Relaxed structures from a DFT study of a Si dangling bond (backed by two Si and one O) near the interface of HfO2/SiO2 on Si(001)

They can include metastable forms and reference structures, such as a clean host or a free molecule. Learned potentials proposed many of the starting structures, and made any amorphous part.

A reaction's end (H5Hf33O130Si122, net moment 1 μB), relaxed in HSE06:
290
Lattice="10.8885 0 0 0 10.8885 0 1.0762 -0.3654 37.9438" pbc="T T T"
O 2.858 2.719 0.163
O 8.321 8.109 0.217
Si 4.035 3.842 0.292
Si 9.466 9.26 0.265
Si 1.598 1.722 0.425
Si 2.008 7.049 0.373
Si 4.106 9.388 0.429
Si 7.202 6.97 0.5
Si 7.511 1.793 0.579
Si 9.177 3.569 0.624
Si 0.245 8.142 1.544
Si 2.829 0.048 1.625
Si 8.486 0.011 1.714
Si 5.674 2.775 1.661
Si 3.029 5.458 1.715
Si 5.635 8.191 1.747
Si 8.306 5.381 1.803
Si 0.103 2.756 1.857
Si 4.272 1.375 2.982
Si 9.786 6.791 2.996
Si 1.528 9.526 3.001
Si 7.036 9.569 3.047
Si 1.562 4.155 3.067
Si 4.342 6.797 3.126
Si 9.784 1.287 3.193
Si 6.925 4.1 3.161
Si 5.631 0.023 4.382
Si 2.928 2.737 4.374
Si 8.349 2.701 4.434
Si 0.214 5.485 4.436
Si 2.912 8.184 4.382
Si 8.405 8.162 4.366
Si 5.643 5.463 4.534
Si 0.256 10.831 4.493
Si 1.605 1.37 5.783
Si 6.981 1.36 5.778
Si 4.249 4.078 5.8
Si 9.732 4.087 5.768
Si 1.567 6.843 5.777
Si 7.058 6.833 5.799
Si 4.285 9.539 5.758
Si 9.733 9.494 5.793
Si 8.361 -0.005 7.108
Si 0.211 2.725 7.124
Si 5.636 2.728 7.133
Si 2.906 5.47 7.128
Si 5.661 8.188 7.13
Si 2.951 0.016 7.151
Si 8.392 5.445 7.155
Si 0.205 8.156 7.158
Si 4.311 1.378 8.515
Si 9.714 1.36 8.469
Si 1.556 4.114 8.483
Si 6.998 4.081 8.492
Si 4.291 6.807 8.481
Si 9.743 6.803 8.528
Si 1.569 9.529 8.491
Si 7.026 9.544 8.495
Si 11.054 -0.021 9.82
Si 8.35 2.709 9.845
Si 2.948 2.783 9.824
Si 2.949 8.179 9.845
Si 5.693 0.024 9.855
Si 5.642 5.444 9.85
Si 11.096 5.441 9.878
Si 8.364 8.17 9.865
Si 1.556 1.383 11.065
Si 9.684 4.087 11.194
Si 1.583 6.822 11.207
Si 6.984 6.812 11.211
Si 4.353 9.534 11.182
Si 7.025 1.359 11.272
Si 4.304 4.106 11.259
Si 9.704 9.529 11.251
Si 2.965 0.084 12.381
Si 11.064 2.664 12.434
Si 5.667 2.73 12.633
Si 2.962 5.523 12.598
Si 8.335 5.461 12.569
Si 5.68 8.183 12.615
Si 11.11 8.173 12.567
Si 8.327 -0.046 12.672
Si 1.532 4.059 13.721
Si 1.669 9.61 13.729
Si 4.276 1.309 13.905
Si 9.781 1.313 13.902
Si 9.73 6.824 13.923
Si 6.993 4.119 14.008
Si 4.256 6.926 14.034
Si 7.003 9.48 14.135
Si 2.631 2.517 15.047
Si 0.561 0.191 15.142
Si 10.903 5.174 15.067
Si 8.69 2.935 15.151
Si 3.284 8.782 15.198
Si 5.097 10.402 15.209
Si 5.852 5.776 15.3
Si 8.242 7.854 15.447
O 1.562 1.403 15.577
O 9.796 4.066 15.61
O 7.065 6.771 15.747
O 3.074 3.314 16.391
O 8.166 2.166 16.494
O 11.217 10.264 16.548
H 5.371 -0.056 16.611
O 5.116 5.435 16.713
O 2.512 8.677 16.675
O 8.917 8.11 16.932
Si 1.304 9.386 17.519
O 6.474 3.556 17.838
Si 2.593 3.392 17.931
O 10.092 5.943 17.93
Si 7.864 2.737 17.976
O 1.077 4.004 18.039
Si 5.316 4.647 18.099
Si 9.812 7.524 18.163
O 11.241 8.276 18.204
O 9.222 3.52 18.43
O 2.668 1.919 18.561
O 3.829 4.219 18.608
Si 10.511 4.52 18.606
O 1.983 10.281 18.681
O 7.47 1.56 18.98
H 5.104 8.496 19.081
O 5.949 5.548 19.286
H 5.031 7.777 19.312
Si 2.071 0.779 19.518
O 9.039 7.741 19.601
O 0.568 1.283 19.887
O 6.673 10.135 19.972
O 10.7 4.751 20.181
Si 7.539 0.595 20.259
O 9.129 0.289 20.442
Si 6.374 5.184 20.81
O 2.937 0.608 20.863
Si 10.395 1.053 21.055
O 7.818 4.542 21.092
Si 9.195 7.995 21.2
Hf 5.98 8.812 21.248
O 5.267 4.162 21.437
O 6.349 6.662 21.495
O 7.08 1.254 21.647
O 10.348 8.957 21.605
O 3.259 5.784 21.671
Hf 9.719 4.486 21.813
O 10.042 2.436 21.897
O 4.158 8.254 21.95
O 7.833 8.559 21.991
O 9.31 6.587 22.054
O 1.559 7.723 22.148
O 2.837 3.172 22.174
Si 3.88 4.385 22.2
O 11.039 0.294 22.334
Si 3.013 7.202 22.392
O 5.418 10.277 22.558
Hf 3.13 1.053 22.783
O 11.276 4.829 23.142
Hf 0.691 9.251 23.125
Hf 7.566 6.646 23.312
O 2.582 9.981 23.282
Hf 6.569 0.864 23.522
O 4.883 1.956 23.571
O 1.578 1.839 23.724
O 6.466 5.022 23.826
O 3.835 4.615 23.853
O 8.851 4.879 23.934
Hf 10.431 1.56 23.953
O 8.404 1.998 24.008
O 3.336 7.212 24.06
O 5.879 7.612 24.06
Hf 4.45 9.199 24.104
Hf 1.836 3.848 24.179
Hf 10.415 6.048 24.726
O 11.453 7.843 24.655
O 10.634 10.626 24.732
O 8.715 7.449 24.774
O 6.213 10.166 24.886
Hf 7.497 3.622 25.015
Hf 5.039 5.928 24.999
O 3.705 0.355 25.06
O 10.997 3.083 25.259
O 6.567 1.69 25.524
O 1.365 5.5 25.457
Hf 4.53 2.204 25.707
O 2.707 3.024 25.894
O 5.581 4.02 25.934
Hf 2.151 7.33 26.008
O 3.701 8.791 26.011
O 6.693 6.278 26.338
O 3.748 6.039 26.514
O 8.603 9.777 26.516
O 9.775 6.008 26.602
Hf 6.82 -0.233 26.747
Hf 8.294 7.59 26.778
Hf 10.523 10.439 26.787
O 1.452 0.785 26.855
O 7.98 3.763 26.912
O 1.275 9.132 26.869
Hf 3.016 10.482 26.901
O 9.926 1.467 27.042
Hf 0.933 2.723 27.161
O 4.687 0.907 27.344
O 6.499 8.837 27.562
Hf 6.506 4.927 27.903
O 9.971 7.943 28.015
O 1.937 6.913 28.067
O 7.254 1.148 28.179
O 10.38 3.924 28.202
O 2.235 3.797 28.323
Hf 8.867 2.506 28.379
O 4.904 3.689 28.473
Hf 3.373 5.481 28.495
O 8.022 6.183 28.55
Hf 9.953 5.869 28.743
O 5.213 6.409 28.85
O 2.771 9.726 28.866
O 10.618 10.337 28.867
Hf 0.829 8.521 28.972
Hf 5.59 1.886 29.204
O 0.918 1.878 29.361
O 7.294 3.473 29.412
Hf 5.764 8.348 29.392
O 5.397 10.499 29.653
O 3.723 1.518 29.9
O 11.059 6.948 30.109
Hf 2.352 2.982 30.205
O 9.263 1.875 30.267
O 2.889 5.115 30.379
O 7.373 8.231 30.378
Hf 3.597 10.376 30.522
Hf 10.889 0.494 30.581
O 9.542 4.649 30.766
O 4.411 8.495 30.898
O 0.909 9.367 30.88
O 5.853 2.495 31.248
Hf 7.926 3.247 31.4
O 1.939 0.856 31.608
O 1.066 3.693 31.671
Si 7.715 8.417 31.943
Si 10.585 4.501 31.978
O 3.514 3.397 32.062
O 7.073 4.925 32.097
Hf 11.164 7.871 32.138
O 9.175 7.855 32.193
O 9.881 0.101 32.277
O 2.403 7.221 32.26
O 7.469 9.959 32.331
Si 4.828 2.601 32.516
Hf 2.52 5.195 32.462
O 7.823 1.715 32.637
O 11.246 5.821 32.615
O 3.208 9.847 32.7
O 6.514 7.595 32.761
Si 8.416 0.255 32.931
O 4.244 1.125 32.884
Si 2.737 0.48 32.996
O 4.737 5.962 32.953
Hf 4.06 7.963 32.961
O 9.786 3.598 33.097
Si 6.384 5.948 33.103
O 5.427 3.305 33.858
O 11.184 8.712 33.935
O 1.918 0.785 34.317
O 2.444 5.219 34.422
O 7.191 5.847 34.517
O 8.271 0.075 34.554
Si 9.993 3.439 34.754
O 3.422 7.633 34.819
O 11.515 2.883 35.105
O 3.488 2.521 35.347
O 8.801 2.506 35.273
O 9.631 4.907 35.309
O 9.264 7.457 35.257
Si 5.112 2.783 35.384
Si 2.451 6.469 35.441
Si 10.755 8.136 35.369
O 6.207 1.568 35.523
Si 1.957 1.945 35.459
Si 8.484 6.059 35.488
Si 7.819 1.244 35.569
O 11.834 6.993 35.735
O 5.434 3.783 36.633
O 10.8 9.213 36.615
O 1.871 1.248 36.918
O 2.876 5.904 36.906
O 7.858 6.001 36.984
O 8.152 0.791 37.072
H 10.73 3.623 37.235
H 5.829 9.596 37.164
O 4.096 7.894 37.903

A reaction's end (H5Hf33O130Si122, net moment 1 μB), relaxed in HSE06:
290
Lattice="10.8885 0 0 0 10.8885 0 1.0762 -0.3654 37.9438" pbc="T T T"
O 2.853 2.72 0.158
O 8.315 8.11 0.213
Si 4.03 3.843 0.289
Si 9.46 9.26 0.263
Si 1.593 1.723 0.422
Si 2.002 7.049 0.37
Si 4.099 9.387 0.423
Si 7.197 6.97 0.496
Si 7.505 1.793 0.575
Si 9.171 3.568 0.618
Si 0.239 8.141 1.539
Si 2.823 0.048 1.619
Si 8.48 0.011 1.71
Si 5.668 2.774 1.656
Si 3.023 5.457 1.71
Si 5.627 8.19 1.741
Si 8.3 5.381 1.797
Si 0.097 2.756 1.852
Si 4.266 1.374 2.975
Si 9.78 6.79 2.99
Si 1.522 9.526 2.994
Si 7.029 9.569 3.04
Si 1.556 4.155 3.06
Si 4.335 6.796 3.12
Si 9.777 1.287 3.187
Si 6.918 4.099 3.155
Si 5.624 0.022 4.373
Si 2.92 2.736 4.365
Si 8.342 2.7 4.427
Si 0.208 5.485 4.427
Si 2.905 8.183 4.373
Si 8.397 8.161 4.357
Si 5.635 5.461 4.527
Si 0.248 10.829 4.486
Si 4.277 9.537 5.746
Si 1.598 1.37 5.772
Si 6.973 1.359 5.769
Si 4.241 4.075 5.792
Si 9.726 4.086 5.756
Si 1.558 6.843 5.768
Si 7.049 6.833 5.788
Si 9.723 9.493 5.785
Si 2.942 0.012 7.136
Si 8.351 -0.007 7.1
Si 0.204 2.724 7.112
Si 5.626 2.722 7.125
Si 8.384 5.444 7.139
Si 2.9 5.47 7.116
Si 5.654 8.188 7.118
Si 11.081 8.154 7.149
Si 4.302 1.366 8.506
Si 9.706 1.359 8.457
Si 1.549 4.113 8.466
Si 6.993 4.079 8.473
Si 4.284 6.81 8.468
Si 9.725 6.802 8.518
Si 1.559 9.529 8.475
Si 7.015 9.542 8.489
Si 11.046 -0.023 9.806
Si 8.336 2.703 9.829
Si 2.94 2.777 9.803
Si 5.643 5.448 9.826
Si 2.938 8.181 9.829
Si 5.679 0.011 9.857
Si 11.082 5.437 9.855
Si 8.351 8.173 9.863
Si 1.546 1.382 11.047
Si 4.313 4.101 11.216
Si 9.673 4.081 11.17
Si 1.567 6.823 11.174
Si 6.961 6.815 11.211
Si 4.33 9.524 11.193
Si 9.697 9.533 11.243
Si 7.013 1.353 11.263
Si 2.955 0.099 12.378
Si 11.041 2.649 12.411
Si 2.954 5.504 12.522
Si 8.335 5.469 12.542
Si 5.668 2.74 12.615
Si 5.651 8.173 12.632
Si 11.108 8.175 12.553
Si 8.311 -0.052 12.667
Si 1.52 4.051 13.657
Si 1.656 9.624 13.72
Si 4.268 1.339 13.895
Si 9.76 1.318 13.9
Si 9.724 6.824 13.902
Si 7.01 4.127 13.979
Si 6.985 9.476 14.139
Si 4.048 6.786 14.234
Si 2.609 2.54 15.032
Si 10.924 5.18 15.029
Si 0.542 0.201 15.137
Si 8.707 2.971 15.149
Si 3.289 8.873 15.206
Si 5.112 10.457 15.213
Si 5.862 5.745 15.297
H 3.046 6.212 15.263
Si 8.239 7.851 15.442
O 1.549 1.413 15.557
O 9.828 4.081 15.617
O 7.057 6.772 15.711
H 0.8 5.793 16.134
O 3.034 3.338 16.381
O 8.144 2.219 16.484
O 11.188 10.285 16.548
H 5.397 0.004 16.609
O 5.206 5.351 16.73
O 2.507 8.75 16.671
O 8.901 8.091 16.935
Si 1.276 9.405 17.518
Si 2.581 3.398 17.931
Si 7.873 2.7 18.002
O 6.461 3.484 17.984
O 10.037 5.93 17.99
O 1.066 4.005 18.064
Si 5.329 4.618 18.144
Si 9.794 7.519 18.176
O 11.229 8.262 18.175
O 2.652 1.915 18.544
O 9.227 3.484 18.464
O 3.821 4.213 18.613
Si 10.498 4.507 18.634
O 1.929 10.287 18.703
O 7.538 1.446 18.935
O 5.945 5.559 19.308
Si 2.05 0.792 19.517
O 9.039 7.771 19.619
O 11.44 1.307 19.895
O 6.678 10.068 19.977
O 10.706 4.733 20.209
Si 7.55 0.535 20.253
O 9.137 0.244 20.493
Si 6.382 5.184 20.822
O 2.925 0.624 20.858
Si 10.397 1.042 21.072
O 7.821 4.532 21.107
Si 9.206 7.996 21.22
Hf 6.001 8.796 21.301
O 5.273 4.164 21.453
O 6.374 6.66 21.514
O 7.063 1.222 21.622
O 10.361 8.954 21.628
O 3.252 5.776 21.679
Hf 9.717 4.475 21.831
O 10.036 2.422 21.916
O 4.154 8.242 21.884
O 7.857 8.559 22.037
O 9.318 6.581 22.062
O 2.84 3.171 22.184
Si 3.882 4.384 22.208
O 1.561 7.719 22.16
O 11.073 0.296 22.342
Si 3.02 7.205 22.38
O 5.427 10.264 22.576
Hf 3.125 1.056 22.774
Hf 0.705 9.25 23.138
O 11.279 4.823 23.156
Hf 7.583 6.645 23.328
O 2.604 9.976 23.282
Hf 6.577 0.865 23.516
O 4.884 1.945 23.569
O 1.587 1.839 23.74
O 6.472 5.023 23.835
O 3.84 4.615 23.861
Hf 10.439 1.559 23.962
O 8.405 1.995 24.006
O 8.856 4.881 23.951
O 5.885 7.623 24.049
O 3.354 7.228 24.051
Hf 4.449 9.211 24.13
Hf 1.842 3.848 24.188
Hf 10.426 6.048 24.737
O 11.465 7.843 24.669
O 10.641 10.625 24.738
O 8.73 7.453 24.787
O 6.221 10.174 24.893
Hf 7.499 3.621 25.021
Hf 5.045 5.935 24.997
O 3.711 0.346 25.076
O 11.001 3.082 25.268
O 6.57 1.695 25.523
O 1.376 5.5 25.466
Hf 4.534 2.203 25.707
O 2.712 3.023 25.903
O 5.585 4.023 25.94
Hf 2.16 7.332 26.017
O 3.711 8.79 26.03
O 6.698 6.285 26.336
O 3.756 6.041 26.515
O 8.61 9.779 26.523
O 9.786 6.009 26.612
Hf 6.83 -0.229 26.753
Hf 8.302 7.593 26.786
Hf 10.529 10.44 26.794
O 1.457 0.786 26.863
O 7.985 3.767 26.916
O 1.284 9.134 26.878
Hf 3.022 10.486 26.916
O 9.928 1.467 27.047
Hf 0.937 2.723 27.168
O 4.691 0.918 27.352
O 6.505 8.842 27.565
Hf 6.51 4.931 27.903
O 9.976 7.946 28.024
O 1.945 6.915 28.073
O 7.258 1.153 28.182
O 10.384 3.925 28.208
O 2.238 3.799 28.328
Hf 8.871 2.509 28.384
O 4.907 3.698 28.479
Hf 3.381 5.48 28.499
O 8.025 6.186 28.551
Hf 9.957 5.869 28.75
O 5.218 6.414 28.851
O 2.774 9.73 28.88
O 10.622 10.339 28.872
Hf 0.834 8.522 28.98
Hf 5.592 1.893 29.205
O 0.92 1.88 29.363
O 7.297 3.476 29.414
Hf 5.767 8.351 29.394
O 5.403 10.503 29.655
O 3.727 1.522 29.903
O 11.066 6.946 30.114
Hf 2.354 2.984 30.208
O 9.265 1.879 30.271
O 2.894 5.117 30.382
O 7.376 8.229 30.38
Hf 3.608 10.382 30.53
Hf 10.891 0.495 30.586
O 9.542 4.654 30.767
O 4.417 8.499 30.903
O 0.903 9.368 30.886
O 5.854 2.5 31.249
Hf 7.927 3.249 31.403
O 1.941 0.857 31.609
O 1.065 3.696 31.671
Si 7.715 8.417 31.945
Si 10.585 4.503 31.979
O 3.512 3.397 32.066
O 7.072 4.928 32.095
Hf 11.163 7.872 32.142
O 9.174 7.854 32.197
O 9.881 0.104 32.28
O 2.403 7.223 32.261
O 7.469 9.96 32.33
Si 4.828 2.602 32.516
Hf 2.52 5.197 32.463
O 7.82 1.715 32.637
O 11.245 5.821 32.619
O 3.208 9.848 32.704
O 6.513 7.596 32.762
Si 8.414 0.256 32.931
O 4.245 1.125 32.881
Si 2.737 0.48 32.998
O 4.735 5.963 32.954
Hf 4.06 7.964 32.964
O 9.783 3.598 33.094
Si 6.383 5.948 33.102
O 5.426 3.306 33.857
O 11.182 8.715 33.937
O 1.916 0.785 34.317
O 2.442 5.219 34.423
O 7.189 5.846 34.516
O 8.267 0.074 34.554
Si 9.989 3.439 34.752
O 3.42 7.632 34.821
O 11.511 2.883 35.101
O 3.485 2.522 35.344
O 8.797 2.506 35.27
O 9.628 4.908 35.307
O 9.261 7.458 35.256
Si 5.108 2.785 35.383
Si 2.449 6.469 35.441
Si 10.753 8.137 35.369
O 6.203 1.568 35.522
Si 1.954 1.947 35.457
Si 8.482 6.059 35.486
Si 7.814 1.245 35.567
O 11.832 6.993 35.734
O 5.431 3.785 36.63
O 10.796 9.214 36.614
O 1.866 1.25 36.915
O 2.871 5.901 36.905
O 7.854 6 36.981
O 8.147 0.79 37.069
H 10.724 3.621 37.23
H 5.822 9.594 37.157
O 4.089 7.893 37.897
